Relaxed structures from a DFT study of CH2C(CH2)CCH adsorbed on Ru/Si-terminated CsCl-type RuSi(110)

They can include metastable forms and reference structures, such as a clean host or a free molecule. Learned potentials proposed many of the starting structures, and made any amorphous part.

A slab (C5H5Ru32Si32), relaxed in rev-vdW-DF2 with the first 32 atoms held:
74
Lattice="10.1525 0 0 -3.3842 9.5719 0 0 0 22.5" pbc="T T F"
Ru 0.846 1.196 6
Si 3.384 1.196 6
Ru 5.922 1.196 6
Si 8.46 1.196 6
Si 0 3.59 6
Ru 2.538 3.59 6
Si 5.076 3.59 6
Ru 7.614 3.59 6
Ru -0.846 5.982 6
Si 1.692 5.982 6
Ru 4.23 5.982 6
Si 6.768 5.982 6
Si -1.692 8.375 6
Ru 0.846 8.375 6
Si 3.384 8.375 6
Ru 5.922 8.375 6
Si 0 0 8.072
Ru 2.538 0 8.072
Si 5.076 0 8.072
Ru 7.614 0 8.072
Ru -0.846 2.393 8.072
Si 1.692 2.393 8.072
Ru 4.23 2.393 8.072
Si 6.768 2.393 8.072
Si -1.692 4.786 8.072
Ru 0.846 4.786 8.072
Si 3.384 4.786 8.072
Ru 5.922 4.786 8.072
Ru -2.538 7.179 8.072
Si 0 7.179 8.072
Ru 2.538 7.179 8.072
Si 5.076 7.179 8.072
Ru 0.862 1.187 10.083
Ru 5.919 1.202 10.071
Ru 2.552 3.586 10.069
Ru 7.622 3.603 10.082
Ru 4.239 5.982 10.077
Ru 0.826 8.395 10.108
Ru 5.947 8.362 10.109
Si 3.397 1.218 10.167
Si 8.442 1.197 10.171
Si 0.015 3.585 10.188
Si 5.081 3.59 10.155
Si 1.708 5.944 10.216
Ru -0.888 6.02 10.194
Si 6.759 5.985 10.222
Si -1.698 8.385 10.242
Si 3.384 8.384 10.152
Ru 4.243 2.395 12.106
Ru 9.293 2.361 12.093
Ru 5.891 4.739 12.121
Ru 2.607 7.209 12.101
Ru 4.172 9.566 12.116
Ru 2.471 0.036 12.2
Si 10.07 0.048 12.194
Ru 0.861 4.676 12.161
Si 0.217 7.246 12.207
Si 5.041 0.016 12.298
Si 1.705 2.379 12.269
Si 6.763 2.354 12.277
Si 8.346 4.713 12.287
Si 3.33 4.782 12.272
Si 5.057 7.156 12.279
Ru 7.471 7.296 12.334
C -0.837 6.676 13.616
C -0.661 5.223 13.702
C -1.659 7.642 14.297
C -1.168 9.041 14.327
C 7.173 7.246 14.62
H -0.684 4.721 14.675
H 1.507 0.148 14.818
H 6.96 6.195 14.826
H -0.181 9.123 14.798
H 6.486 7.969 15.063

A slab (C5H5Ru32Si32), relaxed in rev-vdW-DF2 with the first 32 atoms held:
74
Lattice="10.1525 0 0 -3.3842 9.5719 0 0 0 22.5" pbc="T T F"
Ru 0.846 1.196 6
Si 3.384 1.196 6
Ru 5.922 1.196 6
Si 8.46 1.196 6
Si 0 3.59 6
Ru 2.538 3.59 6
Si 5.076 3.59 6
Ru 7.614 3.59 6
Ru -0.846 5.982 6
Si 1.692 5.982 6
Ru 4.23 5.982 6
Si 6.768 5.982 6
Si -1.692 8.375 6
Ru 0.846 8.375 6
Si 3.384 8.375 6
Ru 5.922 8.375 6
Si 0 0 8.072
Ru 2.538 0 8.072
Si 5.076 0 8.072
Ru 7.614 0 8.072
Ru -0.846 2.393 8.072
Si 1.692 2.393 8.072
Ru 4.23 2.393 8.072
Si 6.768 2.393 8.072
Si -1.692 4.786 8.072
Ru 0.846 4.786 8.072
Si 3.384 4.786 8.072
Ru 5.922 4.786 8.072
Ru -2.538 7.179 8.072
Si 0 7.179 8.072
Ru 2.538 7.179 8.072
Si 5.076 7.179 8.072
Ru 5.893 1.22 10.077
Si 8.423 1.21 10.143
Ru 2.561 3.57 10.105
Ru 7.588 3.617 10.052
Ru -0.828 5.985 10.07
Ru 4.245 5.99 10.06
Si 3.403 8.348 10.149
Ru 0.831 8.39 10.125
Ru 5.95 8.397 10.114
Si -0.008 3.601 10.158
Si 5.087 3.614 10.174
Si 1.708 5.959 10.164
Si 6.774 5.994 10.161
Si -1.679 8.366 10.222
Ru 0.929 1.152 10.259
Si 3.39 1.198 10.252
Ru 9.176 2.455 12.069
Ru 0.846 4.777 12.115
Ru 5.908 4.842 12.108
Ru -2.49 7.117 12.114
Ru 2.577 7.111 12.103
Si 1.795 9.497 12.139
Ru 4.182 9.558 12.086
Ru 4.276 2.392 12.194
Si 9.931 0.054 12.274
Si 6.724 2.398 12.251
Si 3.371 4.725 12.251
Si -1.696 4.809 12.282
Si 0.034 7.082 12.267
Si 5.091 7.209 12.304
Si 1.533 2.475 12.385
Ru -0.603 9.448 12.409
C 0.951 0.028 13.708
C 1.781 1.195 13.784
C 3.115 1.068 14.348
C 3.997 2.22 14.387
H -2.484 8.873 14.527
C 0.159 9.28 14.541
H 3.505 3.129 14.749
H 1.213 9.116 14.788
H 4.953 2.046 14.891
H -0.516 8.556 14.998

A slab (C5H5Ru32Si32), relaxed in rev-vdW-DF2 with the first 32 atoms held:
74
Lattice="10.1525 0 0 -3.3842 9.5719 0 0 0 22.5" pbc="T T F"
Ru 0.846 1.196 6
Si 3.384 1.196 6
Ru 5.922 1.196 6
Si 8.46 1.196 6
Si 0 3.59 6
Ru 2.538 3.59 6
Si 5.076 3.59 6
Ru 7.614 3.59 6
Ru -0.846 5.982 6
Si 1.692 5.982 6
Ru 4.23 5.982 6
Si 6.768 5.982 6
Si -1.692 8.375 6
Ru 0.846 8.375 6
Si 3.384 8.375 6
Ru 5.922 8.375 6
Si 0 0 8.072
Ru 2.538 0 8.072
Si 5.076 0 8.072
Ru 7.614 0 8.072
Ru -0.846 2.393 8.072
Si 1.692 2.393 8.072
Ru 4.23 2.393 8.072
Si 6.768 2.393 8.072
Si -1.692 4.786 8.072
Ru 0.846 4.786 8.072
Si 3.384 4.786 8.072
Ru 5.922 4.786 8.072
Ru -2.538 7.179 8.072
Si 0 7.179 8.072
Ru 2.538 7.179 8.072
Si 5.076 7.179 8.072
Ru 7.6 3.549 10.047
Ru -0.852 6.018 10.022
Ru 5.942 1.171 10.071
Si 1.714 5.992 10.137
Ru 4.265 5.997 10.064
Ru 0.865 8.377 10.069
Ru 5.944 8.399 10.075
Si 3.415 1.179 10.161
Si 8.449 1.192 10.178
Ru 0.826 1.27 10.168
Si -0.066 3.615 10.23
Ru 2.552 3.604 10.182
Si 5.079 3.597 10.185
Si 6.796 5.961 10.204
Si -1.697 8.355 10.164
Si 3.392 8.377 10.176
Ru 4.339 2.318 12.115
Ru 0.728 4.945 12.078
Ru 2.551 7.156 12.085
Ru 7.574 7.176 12.148
Ru -0.837 9.515 12.1
Ru 4.265 9.546 12.119
Si 0.01 0.009 12.187
Si 6.798 2.469 12.247
Ru 5.923 4.798 12.161
Si 5.035 7.156 12.233
Si 1.694 9.505 12.244
Si 1.878 2.249 12.306
Ru 9.154 2.484 12.252
Si -0.1 7.155 12.277
Si 3.43 4.681 12.482
Si -1.698 4.938 12.962
C 1.185 3.441 13.634
C 2.056 4.556 13.806
C -0.14 3.212 14.266
H 0.164 1.089 14.521
C -0.574 1.893 14.467
C -1.02 4.378 14.698
H 1.958 5.238 14.658
H 8.646 1.71 15.002
H -0.443 5.183 15.182
H 8.343 4.043 15.386

A slab (C5H5Ru32Si32), relaxed in rev-vdW-DF2 with the first 32 atoms held:
74
Lattice="10.1525 0 0 -3.3842 9.5719 0 0 0 22.5" pbc="T T F"
Ru 0.846 1.196 6
Si 3.384 1.196 6
Ru 5.922 1.196 6
Si 8.46 1.196 6
Si 0 3.59 6
Ru 2.538 3.59 6
Si 5.076 3.59 6
Ru 7.614 3.59 6
Ru -0.846 5.982 6
Si 1.692 5.982 6
Ru 4.23 5.982 6
Si 6.768 5.982 6
Si -1.692 8.375 6
Ru 0.846 8.375 6
Si 3.384 8.375 6
Ru 5.922 8.375 6
Si 0 0 8.072
Ru 2.538 0 8.072
Si 5.076 0 8.072
Ru 7.614 0 8.072
Ru -0.846 2.393 8.072
Si 1.692 2.393 8.072
Ru 4.23 2.393 8.072
Si 6.768 2.393 8.072
Si -1.692 4.786 8.072
Ru 0.846 4.786 8.072
Si 3.384 4.786 8.072
Ru 5.922 4.786 8.072
Ru -2.538 7.179 8.072
Si 0 7.179 8.072
Ru 2.538 7.179 8.072
Si 5.076 7.179 8.072
Ru 4.233 5.987 10.031
Ru 5.923 8.379 10.045
Si 3.442 1.159 10.145
Ru 5.953 1.172 10.066
Ru 2.517 3.587 10.142
Ru 7.602 3.593 10.075
Ru -0.864 5.991 10.081
Ru 0.866 8.351 10.072
Ru 0.768 1.237 10.238
Si 8.445 1.187 10.224
Si -0.045 3.6 10.24
Si 5.062 3.615 10.157
Si 1.701 5.965 10.191
Si 6.739 5.997 10.168
Si -1.721 8.373 10.161
Si 3.396 8.356 10.161
Si 1.985 2.229 12.099
Ru 4.364 2.37 12.083
Ru 5.843 4.802 12.13
Ru 2.582 7.133 12.114
Ru 7.559 7.215 12.114
Ru -0.77 9.467 12.09
Ru 4.262 9.496 12.127
Ru 0.73 4.873 12.162
Si 8.354 4.879 12.203
Si 6.749 2.362 12.268
Ru 9.083 2.519 12.276
Si 5.069 7.145 12.282
Si 0.005 7.153 12.267
Si 1.739 9.535 12.283
Si 0.021 0.085 12.493
Si 3.31 4.717 12.66
C 1.228 3.082 13.567
C 1.937 4.259 13.929
C 0.152 2.263 14.162
C 0.44 0.786 14.314
C 9.063 2.792 14.551
H 1.449 0.582 14.703
H -1.188 3.863 14.734
H 1.74 4.799 14.862
H 9.86 0.3 14.978
H 8.349 2.155 15.077

A slab (C5H5Ru32Si32), relaxed in rev-vdW-DF2 with the first 32 atoms held:
74
Lattice="10.1525 0 0 -3.3842 9.5719 0 0 0 22.5" pbc="T T F"
Ru 0.846 1.196 6
Si 3.384 1.196 6
Ru 5.922 1.196 6
Si 8.46 1.196 6
Si 0 3.59 6
Ru 2.538 3.59 6
Si 5.076 3.59 6
Ru 7.614 3.59 6
Ru -0.846 5.982 6
Si 1.692 5.982 6
Ru 4.23 5.982 6
Si 6.768 5.982 6
Si -1.692 8.375 6
Ru 0.846 8.375 6
Si 3.384 8.375 6
Ru 5.922 8.375 6
Si 0 0 8.072
Ru 2.538 0 8.072
Si 5.076 0 8.072
Ru 7.614 0 8.072
Ru -0.846 2.393 8.072
Si 1.692 2.393 8.072
Ru 4.23 2.393 8.072
Si 6.768 2.393 8.072
Si -1.692 4.786 8.072
Ru 0.846 4.786 8.072
Si 3.384 4.786 8.072
Ru 5.922 4.786 8.072
Ru -2.538 7.179 8.072
Si 0 7.179 8.072
Ru 2.538 7.179 8.072
Si 5.076 7.179 8.072
Ru 5.924 1.177 10.07
Ru 2.515 3.556 10.111
Ru 7.58 3.592 10.067
Ru -0.886 5.985 10.087
Ru 4.207 5.964 10.084
Ru 0.844 8.35 10.074
Ru 5.935 8.342 10.087
Ru 0.857 1.156 10.213
Si 3.398 1.192 10.181
Si 8.461 1.205 10.164
Si -0.018 3.614 10.163
Si 5.073 3.593 10.175
Si 1.702 5.993 10.16
Si 6.754 5.967 10.174
Si -1.676 8.375 10.229
Si 3.392 8.374 10.173
Ru 7.652 0.015 12.111
Ru 4.298 2.375 12.098
Ru 9.213 2.49 12.102
Ru 5.886 4.819 12.118
Ru 0.861 4.85 12.103
Ru 2.567 7.197 12.132
Ru -2.53 7.169 12.19
Si 0.026 7.17 12.246
Si 5.098 7.226 12.224
Ru -0.659 9.509 12.178
Si 5.168 0.015 12.274
Si 6.743 2.41 12.268
Si 1.583 2.555 12.291
Si -1.692 4.84 12.256
Si 3.378 4.782 12.268
Si 10.1 0.057 12.378
C 2.027 1.419 13.717
C 1.232 0.252 13.79
C 7.41 7.481 14.38
H 2.737 1.675 14.512
H 6.341 7.579 14.627
C -2.012 8.726 14.762
H 7.794 6.6 14.912
C -1.266 8.834 15.884
H 2.644 0.182 16.143
H -1.165 7.994 16.572
